Relaxed structures from a DFT study of a neutral Sn atom on Si's site in clean Si(001)-2×1, strained by −3.0% in its plane

They can include metastable forms and reference structures, such as a clean host or a free molecule. Learned potentials proposed many of the starting structures, and made any amorphous part.

A slab (H32Si223Sn), relaxed in r2SCAN+rVV10 with the first 64 atoms held:
256
Lattice="14.9135 0 0 0 14.9135 0 0 0 32.5" pbc="T T F"
H 1.111 1.864 6
H 2.618 1.864 6
H 4.839 1.864 6
H 6.346 1.864 6
H 8.568 1.864 6
H 10.074 1.864 6
H 12.296 1.864 6
H 13.803 1.864 6
H 1.111 5.593 6
H 2.618 5.593 6
H 4.839 5.593 6
H 6.346 5.593 6
H 8.568 5.593 6
H 10.074 5.593 6
H 12.296 5.593 6
H 13.803 5.593 6
H 1.111 9.321 6
H 2.618 9.321 6
H 4.839 9.321 6
H 6.346 9.321 6
H 8.568 9.321 6
H 10.074 9.321 6
H 12.296 9.321 6
H 13.803 9.321 6
H 1.111 13.049 6
H 2.618 13.049 6
H 4.839 13.049 6
H 6.346 13.049 6
H 8.568 13.049 6
H 10.074 13.049 6
H 12.296 13.049 6
H 13.803 13.049 6
Si 0 1.864 6.993
Si 3.728 1.864 6.993
Si 7.457 1.864 6.993
Si 11.185 1.864 6.993
Si 0 5.593 6.993
Si 3.728 5.593 6.993
Si 7.457 5.593 6.993
Si 11.185 5.593 6.993
Si 0 9.321 6.993
Si 3.728 9.321 6.993
Si 7.457 9.321 6.993
Si 11.185 9.321 6.993
Si 0 13.049 6.993
Si 3.728 13.049 6.993
Si 7.457 13.049 6.993
Si 11.185 13.049 6.993
Si 0 0 8.38
Si 3.728 0 8.38
Si 7.457 0 8.38
Si 11.185 0 8.38
Si 0 3.728 8.38
Si 3.728 3.728 8.38
Si 7.457 3.728 8.38
Si 11.185 3.728 8.38
Si 0 7.457 8.38
Si 3.728 7.457 8.38
Si 7.457 7.457 8.38
Si 11.185 7.457 8.38
Si 0 11.185 8.38
Si 3.728 11.185 8.38
Si 7.457 11.185 8.38
Si 11.185 11.185 8.38
Si 1.864 0 9.767
Si 5.592 0 9.775
Si 9.321 0 9.767
Si 13.049 0 9.774
Si 1.865 3.729 9.768
Si 5.585 3.714 9.762
Si 9.329 3.714 9.754
Si 13.049 3.73 9.776
Si 1.864 7.457 9.769
Si 5.593 7.457 9.773
Si 9.32 7.457 9.766
Si 13.049 7.457 9.776
Si 1.865 11.184 9.768
Si 5.585 11.199 9.762
Si 9.329 11.2 9.754
Si 13.049 11.184 9.776
Si 5.569 5.574 11.142
Si 9.344 5.574 11.128
Si 5.57 9.34 11.142
Si 9.344 9.34 11.128
Si 1.864 1.864 11.155
Si 5.593 1.861 11.172
Si 9.321 1.861 11.158
Si 13.05 1.864 11.169
Si 1.864 5.593 11.158
Si 13.048 5.593 11.172
Si 1.864 9.32 11.158
Si 13.048 9.32 11.172
Si 1.864 13.049 11.155
Si 13.05 13.049 11.168
Si 5.593 13.053 11.172
Si 9.321 13.053 11.158
Si 7.464 5.462 12.455
Si 7.464 9.451 12.455
Si 7.465 1.844 12.558
Si 0.008 1.864 12.554
Si 3.719 1.863 12.554
Si 11.178 1.864 12.554
Si 0.008 5.593 12.556
Si 3.72 5.591 12.559
Si 11.176 5.592 12.56
Si 0.008 9.32 12.556
Si 3.72 9.323 12.559
Si 11.176 9.322 12.56
Si 0.008 13.049 12.554
Si 3.719 13.051 12.554
Si 7.464 13.069 12.558
Si 11.179 13.051 12.554
Si 0.018 0 13.946
Si 3.719 0.001 13.947
Si 11.177 0 13.947
Si 0.009 3.728 13.946
Si 3.707 3.726 13.947
Si 7.466 3.696 13.946
Si 11.17 3.726 13.948
Si 0.019 7.456 13.948
Si 0.009 11.185 13.946
Si 3.707 11.188 13.947
Si 7.466 11.217 13.946
Si 11.17 11.188 13.948
Si 7.475 0 13.955
Si 3.685 7.457 13.951
Sn 7.481 7.456 13.963
Si 11.208 7.457 13.954
Si 5.595 0 15.315
Si 13.055 0 15.312
Si 5.585 3.73 15.31
Si 13.046 3.728 15.314
Si 13.073 7.457 15.317
Si 5.585 11.183 15.31
Si 13.046 11.185 15.314
Si 1.869 0 15.365
Si 9.33 0 15.368
Si 1.857 3.728 15.366
Si 9.318 3.731 15.363
Si 1.851 7.457 15.37
Si 5.458 7.457 15.425
Si 1.857 11.185 15.366
Si 9.318 11.183 15.363
Si 9.47 7.457 15.486
Si 5.591 1.867 16.695
Si 13.05 1.864 16.695
Si 5.568 5.566 16.733
Si 13.05 5.59 16.698
Si 5.568 9.347 16.733
Si 13.05 9.323 16.699
Si 5.591 13.047 16.694
Si 13.05 13.05 16.695
Si 1.864 1.864 16.768
Si 9.323 1.866 16.768
Si 1.863 5.59 16.771
Si 9.347 5.564 16.809
Si 1.863 9.324 16.771
Si 9.348 9.349 16.809
Si 1.863 13.05 16.767
Si 9.323 13.047 16.767
Si 3.763 1.867 18.124
Si 7.42 1.864 18.12
Si 11.224 1.866 18.125
Si 14.877 1.862 18.124
Si 7.42 5.596 18.128
Si 14.877 5.592 18.125
Si 7.421 9.318 18.128
Si 14.877 9.322 18.126
Si 3.763 13.046 18.124
Si 11.224 13.046 18.124
Si 7.42 13.051 18.12
Si 14.877 13.052 18.123
Si 3.747 5.571 18.153
Si 11.243 5.57 18.153
Si 3.747 9.342 18.153
Si 11.243 9.343 18.154
Si 3.761 0 19.509
Si 7.375 0 19.515
Si 11.22 -0.001 19.51
Si 14.832 0 19.519
Si 3.798 3.714 19.541
Si 7.423 3.727 19.511
Si 11.281 3.713 19.542
Si 14.879 3.726 19.514
Si 3.759 7.457 19.515
Si 7.375 7.457 19.523
Si 11.224 7.456 19.515
Si 14.832 7.457 19.518
Si 3.798 11.2 19.54
Si 7.423 11.187 19.511
Si 11.281 11.2 19.542
Si 14.879 11.189 19.514
Si 1.84 0.001 20.795
Si 1.877 3.722 20.809
Si 9.345 3.726 20.795
Si 1.838 7.458 20.798
Si 9.3 7.455 20.794
Si 1.877 11.196 20.809
Si 9.345 11.187 20.795
Si 9.298 14.911 20.79
Si 5.559 0 21.008
Si 13.017 -0.001 21.013
Si 5.628 3.726 21.014
Si 13.094 3.72 21.028
Si 5.558 7.457 21.013
Si 13.019 7.456 21.016
Si 5.628 11.189 21.014
Si 13.094 11.194 21.028
Si 1.856 1.858 22.175
Si 9.32 1.86 22.162
Si 1.861 5.594 22.168
Si 9.322 5.59 22.165
Si 1.861 9.323 22.167
Si 9.322 9.32 22.161
Si 1.857 13.058 22.176
Si 9.319 13.05 22.165
Si 5.594 1.862 22.438
Si 5.593 5.592 22.438
Si 13.053 5.592 22.443
Si 5.593 9.322 22.437
Si 13.053 9.321 22.443
Si 5.594 13.053 22.439
Si 13.056 1.856 22.45
Si 13.056 13.057 22.451
Si 0.095 1.737 23.746
Si 7.551 1.745 23.725
Si 3.636 1.98 23.726
Si 11.091 1.98 23.725
Si 3.636 5.473 23.727
Si 11.093 5.473 23.727
Si 0.094 5.711 23.735
Si 7.55 5.714 23.727
Si 0.095 9.202 23.734
Si 7.551 9.205 23.723
Si 3.635 9.439 23.724
Si 11.092 9.439 23.724
Si 3.637 12.932 23.729
Si 11.091 12.932 23.728
Si 0.095 13.176 23.747
Si 7.549 13.173 23.73
Si 2.739 -0.001 24.482
Si 10.188 0 24.474
Si 0.993 3.726 24.478
Si 8.449 3.73 24.471
Si 2.738 7.456 24.474
Si 10.192 7.456 24.472
Si 0.993 11.186 24.479
Si 8.449 11.188 24.471
Si 0.543 0 25.291
Si 7.989 0.004 25.268
Si 3.196 3.726 25.263
Si 10.648 3.726 25.261
Si 0.54 7.457 25.271
Si 7.991 7.46 25.262
Si 3.196 11.184 25.263
Si 10.649 11.184 25.261
